Relaxed surfaces of AgNaSiBeS4 (I-4)

Miller indices refer to the conventional cell with roughly a = 5.9 Å, c = 9.2 Å. A slab's termination, or an adsorbate's site, needn't be the most stable one. Unless it was free, the lattice is the bulk crystal's, which may come from another functional.

A (101) slab (3 Ag, 3 Be, 3 Na, 12 S and 3 Si atoms), relaxed in r2SCAN with the first 8 atoms held:
24
Lattice="5.8382 0 0 -2.9191 5.4521 0 0 0 28.6275" pbc="T T F"
Ag 2.919 2.326 12.341
S 1.028 0.596 12.937
Na 0 4.271 13.574
S 4.349 2.279 14.549
Si 0 0.763 14.806
S 1.891 4.454 15.452
Be 2.919 2.708 16.039
S 1.489 1.178 16.287
S 0.791 3.625 7.807
Na 3.017 1.789 8.211
Ag 2.748 4.83 8.354
S 1.631 0.068 9.714
Si 0.068 3.814 9.817
S -1.066 2.086 10.368
Be 0.013 0.418 11.159
S 1.537 4.248 11.303
Ag 0.048 4.662 17.355
S 4.043 2.897 17.756
Na 0.178 1.57 18.874
S 1.733 4.746 19.351
Si 3.16 3.139 19.719
Be 0 5.056 20.342
S 2.163 1.459 20.537
S -1.123 3.549 21.049

A (100) slab (4 Ag, 4 Be, 4 Na, 16 S and 4 Si atoms), relaxed in r2SCAN with the first 12 atoms held:
32
Lattice="5.8382 0 0 0 9.2097 0 0 0 26.5545" pbc="T T F"
Si 2.919 0 11.818
Be 0 2.302 11.818
Ag 2.919 4.605 11.818
Na 0 6.907 11.818
S 4.408 1.142 12.846
S 1.028 3.462 13.248
S 1.891 8.067 13.306
S 4.349 5.747 13.708
Ag 0 0 14.737
Na 2.919 2.302 14.737
Si 0 4.605 14.737
Be 2.919 6.907 14.737
S 0.389 2.754 7.61
S 4.356 5.597 7.868
Na 3.023 2.961 8.216
Si 5.744 4.347 8.888
Ag 5.39 0.8 9.155
Be 3.19 6.419 9.278
S 1.418 5.628 9.872
S 3.943 8.129 10.211
S 4.682 3.41 10.498
S 1.561 1.268 10.778
S 1.358 5.873 15.776
S 4.075 8.014 16.057
S 4.814 3.524 16.343
S 1.501 1.023 16.682
Be 5.568 1.814 17.277
Ag 3.367 5.405 17.4
Si 3.014 8.952 17.666
Na 5.734 7.566 18.338
S 4.401 0.992 18.686
S 2.531 7.359 18.944

A (101) slab (6 Ag, 6 Be, 6 Na, 24 S and 6 Si atoms), relaxed in r2SCAN with the first 20 atoms held:
48
Lattice="5.8382 0 0 0 10.9043 0 0 0 29.6127" pbc="T T F"
Ag 2.919 2.326 12.341
Ag 0 7.778 12.341
S 1.028 0.596 12.937
S 3.948 6.048 12.937
Na 0 4.271 13.574
Na 2.919 9.723 13.574
S 4.349 2.279 14.549
S 1.43 7.731 14.549
Si 0 0.763 14.806
Si 2.919 6.216 14.806
S 1.891 4.454 15.452
S 4.81 9.906 15.452
Be 2.919 2.708 16.039
Be 0 8.16 16.039
S 1.489 1.178 16.287
S 4.408 6.63 16.287
Ag 0 4.653 17.272
Ag 2.919 10.105 17.272
S 3.948 2.922 17.868
S 1.028 8.374 17.868
S 0.697 3.758 7.947
S 3.797 8.851 7.939
Na 0.254 6.718 8.19
Ag 5.756 10.088 8.395
Na 3.165 2.879 8.48
S 1.699 0.104 9.675
S 4.32 5.376 9.704
Si 2.993 9.247 9.844
Si 5.83 3.869 9.884
S 1.808 7.569 10.493
S 4.794 2.079 10.555
Be 0.036 0.373 11.044
Be 2.865 5.823 11.082
S 1.482 4.279 11.41
S 4.45 9.725 11.382
Na 5.574 0.733 18.035
Na 2.847 6.464 18.421
S 1.367 4.513 19.515
Si 2.812 2.939 19.668
S 4.423 10.001 19.716
Si 0.04 8.327 19.791
S 1.773 1.123 20.175
Be 5.427 4.795 20.41
S 4.69 6.67 20.391
Be 2.541 10.135 20.381
Ag 5.246 1.226 20.952
S 4.164 3.405 21.276
S 1.459 8.731 21.271

A (112) slab (4 Ag, 4 Be, 4 Na, 16 S and 4 Si atoms), relaxed in r2SCAN with the first 12 atoms held:
32
Lattice="6.1844 0 0 0 8.2564 0 0 0 27.1342" pbc="T T F"
Si 3.429 0 11.489
Be 0.337 2.064 11.489
Ag 3.429 4.128 11.489
Na 0.337 6.192 11.489
S 0.04 2.348 13.558
S 3.091 7.931 13.577
S 2.712 4.454 14
S 5.79 5.908 14.042
Ag 0.673 0 14.563
Na 3.765 2.064 14.563
Si 0.673 4.128 14.563
Be 3.765 6.192 14.563
S 5.686 2.278 7.352
S 2.039 4.424 7.818
S 5.138 5.835 7.887
Na 2.945 1.918 7.988
Si 0.028 4.012 8.443
Ag 5.71 0.039 8.461
Be 3.33 5.625 8.75
S 2.726 6.501 10.469
S 5.85 3.797 10.559
S 2.357 1.738 10.837
S 5.476 0.292 11.013
S 3.315 6.524 16.589
S 0.453 3.768 16.67
Be 1.121 1.857 16.995
Ag 4.12 4.184 17.04
S 0.084 0.14 17.073
S 3.141 1.793 17.204
Si 4.191 8.162 17.725
Na 1.458 6.844 18.939
S 4.065 7.675 19.687

A (301) slab (6 Ag, 6 Be, 6 Na, 24 S and 6 Si atoms), relaxed in r2SCAN with the first 22 atoms held:
48
Lattice="5.8382 0 0 -2.9191 14.1196 0 0 0 27.2751" pbc="T T F"
S 3.948 7.597 11.218
Be 0 1.649 11.483
Ag 2.919 3.902 11.959
S 1.43 9.738 12.141
S 4.408 0.302 12.249
S -1.028 12.091 12.227
Na 0 6.155 12.435
Si 2.919 8.407 12.911
S 1.028 2.488 13.122
Be 0 10.66 13.387
Ag 2.919 12.913 13.863
S 4.349 4.629 14.045
S 1.891 6.982 14.131
S -1.43 9.312 14.153
Na 2.919 1.046 14.339
Si 0 3.298 14.815
S 1.028 11.499 15.026
Be 2.919 5.551 15.291
Ag 0 7.804 15.767
S -1.489 13.64 15.949
S 4.81 1.873 16.035
S 1.489 4.204 16.057
S 0.668 3.297 7.416
Na 3.295 2.935 7.923
S 4.341 5.785 8.296
Si -0.04 4.381 8.98
S 0.799 12.553 9.249
Ag 2.688 14.02 9.155
Be 3.231 6.191 9.882
S 1.629 0.943 10.237
S 1.357 5.598 10.243
S 4.742 3.1 10.373
Na 2.96 11.216 10.412
Ag 0.566 8.065 10.502
Si 0.024 13.501 10.977
Na 2.878 10.087 16.379
Be 5.523 0.07 16.745
S 4.144 6.287 16.782
Si -0.006 12.226 16.778
Ag 3.498 3.458 17.61
S 1.58 8.256 17.87
S -0.965 10.768 17.985
S 1.408 13.197 17.987
Si 3.123 6.857 18.58
Be -0.176 8.973 18.59
Na 0.028 5.418 18.944
S 2.663 5.014 19.488
S -1.331 7.867 19.821
